Relaxed structures: GaSb/In0.4375Al0.3125Ga0.25As0.75Sb0.25 on GaSb(001)

Each layer is strained to the substrate's lattice, and an alloy is one quasirandom cell.

Bulk In0.4375Al0.3125Ga0.25As0.75Sb0.25, strained in its (001) plane (5 Al, 12 As, 4 Ga, 7 In and 4 Sb atoms), relaxed in r2SCAN+rVV10:
32
Lattice="8.6394 0 0 0 8.6394 0 0 0 11.5948" pbc="T T T"
In 4.375 4.364 0.566
Ga 4.311 8.577 0.631
Al 8.537 4.484 0.704
Ga 0.003 8.498 0.742
As 2.207 8.509 2.029
As 6.433 8.532 2.018
As 6.519 4.436 2.125
Sb 2.095 4.42 2.158
In 6.432 2.127 3.499
Al 6.393 6.521 3.5
In 2.223 2.019 3.574
Al 2.274 6.613 3.592
As 4.344 6.509 4.913
Sb 0.007 6.601 5.006
As 4.345 2.155 5.104
Sb 8.627 2.057 5.216
In 4.301 4.393 6.533
In 4.319 8.585 6.554
In 0.029 4.389 6.716
Ga 0.004 8.58 6.727
As 6.543 8.503 8.01
As 6.431 4.444 8.115
As 2.1 8.606 8.092
As 2.218 4.338 8.205
Ga 2.222 2.114 9.449
In 6.412 2.106 9.39
Al 2.151 6.505 9.488
Al 6.482 6.521 9.464
As 4.329 6.603 10.724
As 8.62 6.495 10.828
As 4.243 2.032 10.865
Sb 0.061 2.153 10.98

A superlattice of the two layers (8 Al, 17 As, 30 Ga, 10 In and 31 Sb atoms), relaxed in r2SCAN:
96
Lattice="8.6394 0 0 0 8.6394 0 0 0 35.7336" pbc="T T T"
Ga 4.328 4.344 0.688
Ga 4.359 8.634 0.727
Ga 0 4.38 0.823
Ga 8.608 8.601 0.916
Sb 2.195 4.348 2.282
Sb 6.451 4.344 2.293
Sb 2.206 8.631 2.301
Sb 6.436 8.63 2.368
Ga 2.187 2.173 3.802
Ga 6.455 2.185 3.829
Ga 2.195 6.485 3.837
Ga 6.448 6.466 3.864
Sb 0.007 2.169 5.322
Sb 0.007 6.479 5.338
Sb 4.315 2.172 5.372
Sb 4.315 6.476 5.4
Ga 0.001 0.006 6.861
Ga 4.319 0.009 6.897
Ga 0.004 4.32 6.867
Ga 4.316 4.317 6.904
Sb 2.153 0.003 8.41
Sb 6.487 0.003 8.409
Sb 2.153 4.32 8.406
Sb 6.485 4.32 8.404
Ga 2.157 2.167 9.928
Ga 6.48 2.165 9.932
Ga 2.159 6.474 9.932
Ga 6.479 6.477 9.937
Sb 0.003 2.174 11.445
Sb 4.314 2.165 11.456
Sb 0.003 6.465 11.456
Sb 4.314 6.473 11.471
Ga 0.01 0.005 12.936
Ga 4.305 0.007 12.984
Ga 0 4.312 12.999
Ga 4.317 4.311 13.009
Sb 6.502 0.008 14.447
Sb 2.129 0.011 14.502
Sb 2.151 4.302 14.543
Sb 6.486 4.302 14.533
Ga 6.508 2.109 16.035
Ga 2.129 6.493 16.026
Ga 6.505 6.517 15.981
Ga 2.127 2.137 16.085
Sb 4.34 2.049 17.529
Sb 4.336 6.56 17.457
Sb 8.613 6.483 17.569
Sb 8.609 2.135 17.65
In 4.414 4.334 19.089
Al 8.509 4.345 19.147
Ga 4.331 8.59 19.117
Ga 8.629 8.591 19.172
As 2.197 8.544 20.47
As 6.448 8.542 20.497
Sb 2.079 4.388 20.597
As 6.545 4.414 20.634
In 6.433 2.114 22.005
Al 6.416 6.522 21.968
Al 2.253 6.612 22.006
In 2.227 2.018 22.062
As 4.331 6.507 23.339
Sb 0.019 6.609 23.47
As 4.342 2.153 23.591
Sb 8.635 2.054 23.702
In 4.296 4.405 24.992
In 4.313 8.57 25.011
In 0.033 4.399 25.178
Ga 0.008 8.576 25.199
As 6.54 8.498 26.467
As 6.431 4.447 26.572
As 2.099 8.6 26.556
As 2.218 4.341 26.668
In 6.418 2.106 27.848
Ga 2.22 2.111 27.905
Al 2.15 6.505 27.946
Al 6.484 6.52 27.92
As 4.327 6.609 29.165
As 4.241 2.028 29.314
As 8.62 6.493 29.285
Sb 0.066 2.154 29.45
In 4.367 4.37 30.585
Ga 4.307 8.573 30.675
Al 8.54 4.493 30.764
Ga 0.002 8.489 30.799
As 6.497 4.447 32.146
As 2.211 8.496 32.09
As 6.424 8.528 32.063
Sb 2.114 4.44 32.203
In 6.417 2.14 33.508
Al 6.361 6.514 33.537
In 2.246 2.028 33.594
Al 2.301 6.61 33.674
As 4.364 6.518 35.047
Sb 8.619 6.539 35.023
As 4.353 2.148 35.149
Sb 8.626 2.132 35.193
